Relaxed structures: P42/n Nb3Si(100) on P-1 HfZrO4(001) [baddeleyite (001)]

1 cell of Nb3Si(100) on 2 of HfZrO4(001), with [001] along [010]; the film is strained by +0.3% and +0.0% in the plane and −0.1% along its normal. The learned potential PET-MAD placed the film on the substrate, for up to three pairs of terminations. DFT then relaxed up to 6 Å on each side of the interface, with the rest of the substrate held and the rest of the film rigid, and the same atoms of each slab alone.

The interface (16 Hf, 36 Nb, 64 O, 12 Si and 16 Zr atoms), relaxed in r2SCAN+rVV10:
144
Lattice="0.0125 5.1936 0 -10.2365 0 0 0 0 50.4" pbc="T T F"
O -7.426 3.72 7.331
O -2.308 3.72 7.331
O -5.13 1.075 7.673
O -0.012 1.075 7.673
Zr -8.667 5.01 8.227
Zr -3.549 5.01 8.227
Hf -6.297 2.479 8.508
Hf -1.179 2.479 8.508
O -9.88 3.677 8.989
O -4.761 3.677 8.989
O -7.875 1.356 9.397
O -2.757 1.356 9.397
O -7.486 3.999 9.901
O -2.368 3.999 9.901
O -5.547 1.725 10.437
O -0.429 1.725 10.437
Hf -8.971 2.856 10.812
Hf -3.852 2.856 10.812
Zr -6.73 0.26 11.194
Zr -1.611 0.26 11.194
O -10.169 4.308 11.557
O -5.051 4.308 11.557
O -8.319 1.36 12.153
O -3.2 1.36 12.153
O -7.843 3.861 12.463
O -2.725 3.861 12.463
O -6.02 0.894 13.149
O -0.902 0.894 13.149
Zr -9.398 4.999 13.424
Zr -4.28 4.999 13.424
Hf -7.189 2.41 13.852
Hf -2.07 2.41 13.852
O -5.461 3.48 14.129
O -0.343 3.48 14.129
O -8.753 1.296 14.833
O -3.635 1.296 14.833
O -8.257 3.943 15.049
O -3.139 3.943 15.049
O -6.431 1.758 15.752
O -1.313 1.758 15.752
Hf -9.822 2.828 16.029
Hf -4.704 2.828 16.029
Zr -7.612 0.239 16.457
Zr -2.494 0.239 16.457
O -5.872 4.344 16.732
O -0.754 4.344 16.732
O -9.192 1.368 17.445
O -4.074 1.368 17.445
O -8.681 3.859 17.66
O -3.563 3.859 17.66
O -6.882 0.883 18.373
O -1.764 0.883 18.373
Zr -5.142 4.988 18.648
Zr -0.024 4.988 18.648
Hf -8.051 2.399 19.076
Hf -2.933 2.399 19.076
O -6.324 3.469 19.353
O -1.205 3.469 19.353
O -9.616 1.284 20.056
O -4.497 1.284 20.056
O -9.12 3.932 20.273
O -4.002 3.932 20.273
O -7.294 1.747 20.976
O -2.175 1.747 20.976
Hf -5.566 2.817 21.253
Hf -0.448 2.817 21.253
Zr -8.475 0.228 21.681
Zr -3.357 0.228 21.681
O -6.735 4.333 21.956
O -1.617 4.333 21.956
O -10.049 1.345 22.642
O -4.934 1.339 22.659
O -9.567 3.847 22.878
O -4.4 3.829 22.866
O -7.793 0.759 23.671
O -2.638 0.843 23.654
Zr -5.999 4.974 23.903
Zr -0.899 4.96 23.912
Hf -8.927 2.377 24.238
Hf -3.79 2.43 24.253
O -7.078 3.296 24.357
O -2.036 3.381 24.7
O -0.204 1.234 25.215
O -5.216 1.289 25.273
O -9.895 3.887 25.504
O -4.778 3.89 25.452
O -8.168 1.934 26.184
Hf -6.423 2.835 26.333
Hf -1.187 2.836 26.613
Zr -8.973 0.134 26.718
O -6.951 4.734 26.699
O -2.842 1.545 26.838
Zr -4.533 0.123 27.1
O -2.715 4.166 27.224
O -0.066 1.489 27.69
O -5.473 1.798 27.831
Nb -1.721 0.306 28.467
Nb -3.606 2.79 28.615
Si -9.825 4.113 29.122
Nb -9.256 1.536 29.502
Nb -6.297 1.56 29.726
Si -5.557 4.229 29.678
Nb -1.635 2.91 30.402
Nb -3.422 0.272 30.547
Nb -7.85 3.817 30.88
Nb -0.411 0.174 31.415
Nb -4.574 2.74 31.618
Si -7.986 1.173 31.66
Nb -5.77 5.149 32.405
Si -2.3 1.56 32.514
Nb -9.877 2.594 32.652
Nb -2.419 4.109 33.09
Nb -6.834 2.492 33.58
Nb -8.692 5.057 33.737
Si -4.691 3.793 34.313
Nb -4.082 1.225 34.427
Nb -1.103 1.246 34.756
Si -0.483 3.809 34.868
Nb -6.712 5.078 35.454
Nb -8.576 2.479 35.569
Nb -2.74 4.044 36.082
Nb -5.516 2.571 36.534
Si -2.868 1.481 36.69
Nb -9.648 5.169 36.771
Nb -0.636 2.71 37.511
Si -7.431 1.21 37.59
Nb -4.781 0.122 37.749
Nb -7.573 3.844 38.234
Nb -1.678 0.171 38.683
Nb -3.62 2.803 38.807
Si -9.799 3.975 39.536
Nb -9.171 1.376 39.595
Nb -6.248 1.491 39.883
Si -5.622 4.128 39.914
Nb -1.715 2.742 40.496
Nb -3.441 0.182 40.575
Nb -7.779 3.912 41.252
Nb -0.476 0.111 41.601
Nb -4.543 2.775 41.767
Si -7.925 1.284 41.992
Nb -10.188 2.719 42.346
Nb -5.331 0.151 42.362
Si -2.468 1.458 42.821
Nb -2.562 4.05 43.08

The strained slab of P42/n Nb3Si(100) alone (36 Nb and 12 Si atoms), relaxed in r2SCAN+rVV10:
48
Lattice="0.0125 5.1936 0 -10.2365 0 0 0 0 28" pbc="T T F"
Nb -1.425 0.437 6.88
Nb -3.623 2.832 6.941
Si -9.71 3.902 7.176
Nb -9.235 1.278 7.398
Si -5.592 4.245 7.774
Nb -6.131 1.626 7.932
Nb -1.604 2.869 8.395
Nb -3.38 0.228 8.524
Nb -7.822 3.839 8.957
Nb -0.347 0.144 9.494
Si -7.996 1.199 9.619
Nb -4.509 2.763 9.72
Nb -5.761 0.014 10.47
Si -2.27 1.53 10.544
Nb -9.845 2.621 10.684
Nb -2.401 4.103 11.142
Nb -6.809 2.516 11.6
Nb -8.648 5.106 11.772
Si -4.664 3.831 12.357
Nb -4.055 1.263 12.471
Nb -1.075 1.283 12.801
Si -0.456 3.847 12.913
Nb -6.684 5.115 13.499
Nb -8.548 2.516 13.613
Nb -2.712 4.082 14.126
Nb -5.489 2.608 14.578
Si -2.841 1.519 14.734
Nb -9.633 0.013 14.815
Si -7.404 1.248 15.634
Nb -0.609 2.747 15.555
Nb -4.754 0.16 15.793
Nb -7.545 3.882 16.279
Nb -1.651 0.208 16.728
Nb -3.593 2.841 16.852
Nb -9.144 1.413 17.64
Si -9.772 4.013 17.581
Nb -6.221 1.528 17.928
Si -5.594 4.165 17.959
Nb -1.688 2.78 18.541
Nb -3.414 0.219 18.62
Nb -7.752 3.949 19.297
Nb -0.449 0.148 19.646
Nb -4.516 2.812 19.811
Si -7.898 1.322 20.037
Nb -5.304 0.189 20.407
Nb -10.16 2.756 20.391
Si -2.441 1.496 20.866
Nb -2.535 4.088 21.125

The interface (16 Hf, 36 Nb, 64 O, 12 Si and 16 Zr atoms), relaxed in r2SCAN+rVV10:
144
Lattice="0.0125 5.1936 0 -10.2365 0 0 0 0 50.4" pbc="T T F"
O -6.997 4.133 7.246
O -1.879 4.133 7.246
O -9.768 1.612 7.567
O -4.649 1.612 7.567
Hf -8.231 2.866 8.17
Hf -3.113 2.866 8.17
Zr -5.858 0.219 8.375
Zr -0.739 0.219 8.375
O -9.467 4.178 8.911
O -4.349 4.178 8.911
O -7.433 1.336 9.306
O -2.315 1.336 9.306
O -7.08 3.843 9.829
O -1.962 3.843 9.829
O -5.126 0.973 10.346
O -0.008 0.973 10.346
Zr -8.561 5.004 10.739
Zr -3.443 5.004 10.739
Hf -6.305 2.415 11.122
Hf -1.187 2.415 11.122
O -9.76 3.546 11.486
O -4.642 3.546 11.486
O -7.881 1.329 12.073
O -2.763 1.329 12.073
O -7.42 3.974 12.389
O -2.302 3.974 12.389
O -5.569 1.769 13.061
O -0.45 1.769 13.061
Hf -8.959 2.839 13.338
Hf -3.841 2.839 13.338
Zr -6.75 0.25 13.766
Zr -1.632 0.25 13.766
O -10.128 4.355 14.041
O -5.01 4.355 14.041
O -8.329 1.379 14.753
O -3.211 1.379 14.753
O -7.819 3.871 14.969
O -2.7 3.871 14.969
O -6.02 0.894 15.681
O -0.902 0.894 15.681
Zr -9.398 4.999 15.956
Zr -4.28 4.999 15.956
Hf -7.189 2.41 16.384
Hf -2.07 2.41 16.384
O -5.461 3.48 16.662
O -0.343 3.48 16.662
O -8.753 1.296 17.365
O -3.635 1.296 17.365
O -8.257 3.943 17.581
O -3.139 3.943 17.581
O -6.431 1.758 18.285
O -1.313 1.758 18.285
Hf -9.822 2.828 18.562
Hf -4.704 2.828 18.562
Zr -7.612 0.239 18.99
Zr -2.494 0.239 18.99
O -5.872 4.344 19.265
O -0.754 4.344 19.265
O -9.192 1.368 19.977
O -4.074 1.368 19.977
O -8.681 3.859 20.193
O -3.563 3.859 20.193
O -6.882 0.883 20.905
O -1.764 0.883 20.905
Zr -5.142 4.988 21.18
Zr -0.024 4.988 21.18
Hf -8.051 2.399 21.608
Hf -2.933 2.399 21.608
O -6.324 3.469 21.886
O -1.205 3.469 21.886
O -9.6 1.277 22.553
O -4.492 1.267 22.594
O -9.115 3.925 22.82
O -4.016 3.914 22.867
O -7.264 1.735 23.484
O -2.178 1.748 23.51
Hf -5.592 2.839 23.835
Hf -0.457 2.817 23.785
Zr -8.452 0.238 24.187
Zr -3.366 0.232 24.225
O -1.599 4.35 24.456
O -6.723 4.312 24.583
O -9.966 1.388 25.1
O -4.909 1.413 25.228
O -9.484 3.914 25.481
O -4.39 3.951 25.655
O -2.583 0.885 26.093
O -7.651 0.98 26.057
Zr -0.878 4.987 26.394
Zr -5.991 5.132 26.543
Hf -3.625 2.387 26.818
Hf -8.76 2.485 26.77
O -1.851 3.329 27.002
O -6.933 3.378 27.208
O -0.054 1.328 27.532
O -4.94 1.209 27.944
Nb -1.143 2.538 28.904
Nb -9.289 0.242 29.01
Si -7.139 3.864 28.989
Nb -6.608 1.177 29.445
Nb -3.714 1.375 29.753
Si -3.097 3.998 29.851
Nb -9.121 2.766 30.441
Nb -0.956 0.075 30.709
Nb -5.39 3.681 30.948
Nb -8.033 5.174 31.577
Si -5.42 1.029 31.679
Nb -1.988 2.587 31.788
Nb -3.219 5.013 32.513
Si -9.934 1.432 32.588
Nb -7.297 2.436 32.756
Nb -10.112 3.976 33.208
Nb -4.289 2.346 33.671
Nb -6.121 4.935 33.83
Si -2.128 3.652 34.411
Nb -1.519 1.084 34.525
Nb -8.776 1.105 34.854
Si -8.156 3.668 34.966
Nb -4.148 4.937 35.553
Nb -6.012 2.338 35.667
Nb -0.176 3.903 36.18
Nb -2.953 2.43 36.632
Si -0.304 1.34 36.788
Nb -7.085 5.028 36.869
Nb -8.309 2.568 37.609
Si -4.868 1.069 37.688
Nb -2.205 5.175 37.847
Nb -5.009 3.703 38.333
Nb -9.351 0.029 38.782
Nb -1.056 2.662 38.905
Si -7.235 3.834 39.635
Nb -6.608 1.234 39.693
Nb -3.685 1.35 39.981
Si -3.058 3.986 40.012
Nb -9.388 2.601 40.595
Nb -0.878 0.041 40.674
Nb -5.216 3.77 41.351
Nb -8.137 5.163 41.699
Nb -1.98 2.634 41.865
Si -5.362 1.143 42.091
Nb -7.624 2.577 42.445
Nb -2.768 0.01 42.461
Si -10.141 1.317 42.919
Nb 0.002 3.909 43.178

The interface (16 Hf, 36 Nb, 64 O, 12 Si and 16 Zr atoms), relaxed in r2SCAN+rVV10:
144
Lattice="0.0125 5.1936 0 -10.2365 0 0 0 0 50.4" pbc="T T F"
O -7.426 3.72 7.295
O -2.308 3.72 7.295
O -5.13 1.075 7.638
O -0.012 1.075 7.638
Zr -8.667 5.01 8.192
Zr -3.549 5.01 8.192
Hf -6.297 2.479 8.473
Hf -1.179 2.479 8.473
O -9.88 3.677 8.954
O -4.761 3.677 8.954
O -7.875 1.356 9.361
O -2.757 1.356 9.361
O -7.486 3.999 9.866
O -2.368 3.999 9.866
O -5.547 1.725 10.402
O -0.429 1.725 10.402
Hf -8.971 2.856 10.777
Hf -3.852 2.856 10.777
Zr -6.73 0.26 11.158
Zr -1.611 0.26 11.158
O -10.169 4.308 11.522
O -5.051 4.308 11.522
O -8.319 1.36 12.118
O -3.2 1.36 12.118
O -7.843 3.861 12.428
O -2.725 3.861 12.428
O -6.02 0.894 13.113
O -0.902 0.894 13.113
Zr -9.398 4.999 13.389
Zr -4.28 4.999 13.389
Hf -7.189 2.41 13.817
Hf -2.07 2.41 13.817
O -5.461 3.48 14.094
O -0.343 3.48 14.094
O -8.753 1.296 14.797
O -3.635 1.296 14.797
O -8.257 3.943 15.013
O -3.139 3.943 15.013
O -6.431 1.758 15.717
O -1.313 1.758 15.717
Hf -9.822 2.828 15.994
Hf -4.704 2.828 15.994
Zr -7.612 0.239 16.422
Zr -2.494 0.239 16.422
O -5.872 4.344 16.697
O -0.754 4.344 16.697
O -9.192 1.368 17.409
O -4.074 1.368 17.409
O -8.681 3.859 17.625
O -3.563 3.859 17.625
O -6.882 0.883 18.337
O -1.764 0.883 18.337
Zr -5.142 4.988 18.613
Zr -0.024 4.988 18.613
Hf -8.051 2.399 19.041
Hf -2.933 2.399 19.041
O -6.324 3.469 19.318
O -1.205 3.469 19.318
O -9.616 1.284 20.021
O -4.497 1.284 20.021
O -9.12 3.932 20.237
O -4.002 3.932 20.237
O -7.294 1.747 20.941
O -2.175 1.747 20.941
Hf -5.566 2.817 21.218
Hf -0.448 2.817 21.218
Zr -8.475 0.228 21.646
Zr -3.357 0.228 21.646
O -6.735 4.333 21.921
O -1.617 4.333 21.921
O -10.032 1.355 22.607
O -4.928 1.366 22.63
O -9.535 3.854 22.91
O -4.443 3.869 22.882
O -7.708 0.921 23.533
O -2.615 0.873 23.523
Zr -6.033 4.962 23.872
Zr -0.884 4.982 23.852
Hf -3.782 2.38 24.229
Hf -8.902 2.366 24.291
O -2.023 3.43 24.478
O -7.239 3.528 24.677
O -0.182 1.244 25.165
O -5.344 1.276 25.228
O -4.886 3.887 25.55
O -9.938 3.91 25.676
O -2.957 1.605 26.032
O -8 1.57 26.146
Hf -1.321 2.719 26.404
Hf -6.395 2.744 26.555
Zr -4.195 0.246 26.807
Zr -9.099 0.141 26.983
O -2.58 4.199 26.976
O -7.372 4.282 27.41
O -0.001 1.713 27.579
O -5.722 1.274 27.931
Nb -2.854 3.676 28.941
Si -2.815 1.096 29.297
Nb -6.298 4.752 29.335
Nb -0.411 2.163 29.44
Nb -5.17 2.253 29.81
Si -8.579 0.715 30.095
Nb -1.009 4.846 30.509
Nb -8.412 3.34 30.729
Nb -4.039 4.946 31.28
Nb -2.268 2.295 31.546
Si -6.153 3.581 31.851
Nb -6.791 0.957 32.064
Nb -9.743 0.901 32.434
Si -0.109 3.505 32.539
Nb -4.232 2.293 33.138
Nb -2.259 4.863 33.296
Nb -8.05 3.295 33.689
Nb -5.345 4.761 34.205
Si -8.006 0.657 34.361
Nb -1.213 2.163 34.442
Nb 0.011 4.623 35.182
Si -3.443 0.928 35.261
Nb -6.093 2.016 35.42
Nb -3.321 3.495 35.87
Nb -9.158 1.928 36.378
Nb -7.291 4.523 36.497
Si -1.063 3.257 37.083
Nb -1.68 0.694 37.197
Nb -4.656 0.668 37.529
Si -5.271 3.238 37.64
Nb -9.267 4.516 38.226
Nb -7.424 1.927 38.37
Nb -3.01 3.492 38.826
Nb -0.236 2.033 39.307
Si -2.879 0.925 39.429
Nb -6.335 4.625 39.537
Nb -5.118 2.17 40.26
Si -8.599 0.632 40.364
Nb -0.938 4.736 40.478
Nb -8.405 3.271 41.033
Nb -3.976 4.824 41.432
Nb -2.207 2.237 41.566
Nb -6.746 1.021 42.09
Si -6.19 3.632 42.255
Nb -9.884 0.687 42.571
Si -0.082 3.32 42.76
Nb -4.202 2.179 43.032
Nb -2.118 4.881 43.12

The strained slab of P42/n Nb3Si(100) alone (36 Nb and 12 Si atoms), relaxed in r2SCAN+rVV10:
48
Lattice="0.0125 5.1936 0 -10.2365 0 0 0 0 28" pbc="T T F"
Nb -3.084 3.528 6.902
Si -2.98 0.948 7.091
Nb -0.499 2.171 7.648
Nb -5.966 4.789 7.61
Si -8.537 0.693 7.969
Nb -5.107 2.235 8.156
Nb -1.006 4.792 8.356
Nb -8.317 3.329 8.673
Nb -3.984 4.838 9.349
Nb -2.293 2.197 9.464
Si -6.182 3.573 10.037
Nb -6.804 0.945 10.075
Nb -9.721 0.841 10.389
Si -0.111 3.423 10.391
Nb -4.157 2.267 11.164
Nb -2.215 4.831 11.273
Nb -8.132 3.29 11.727
Nb -5.315 4.76 12.211
Si -7.976 0.656 12.367
Nb -1.183 2.161 12.448
Nb -10.195 4.621 13.188
Si -3.413 0.927 13.267
Nb -6.062 2.014 13.426
Nb -3.291 3.493 13.875
Nb -9.127 1.927 14.383
Nb -7.261 4.521 14.502
Si -1.032 3.256 15.088
Nb -1.65 0.692 15.202
Nb -4.626 0.666 15.534
Si -5.24 3.236 15.645
Nb -9.236 4.514 16.232
Nb -7.394 1.926 16.375
Nb -2.98 3.49 16.832
Nb -0.206 2.031 17.312
Si -2.848 0.923 17.434
Nb -6.304 4.623 17.543
Nb -5.088 2.168 18.266
Si -8.569 0.63 18.369
Nb -0.907 4.734 18.483
Nb -8.374 3.269 19.038
Nb -3.946 4.822 19.438
Nb -2.176 2.235 19.572
Nb -6.716 1.019 20.095
Si -6.16 3.63 20.26
Nb -9.854 0.685 20.577
Si -0.052 3.318 20.765
Nb -4.171 2.177 21.037
Nb -2.088 4.879 21.125
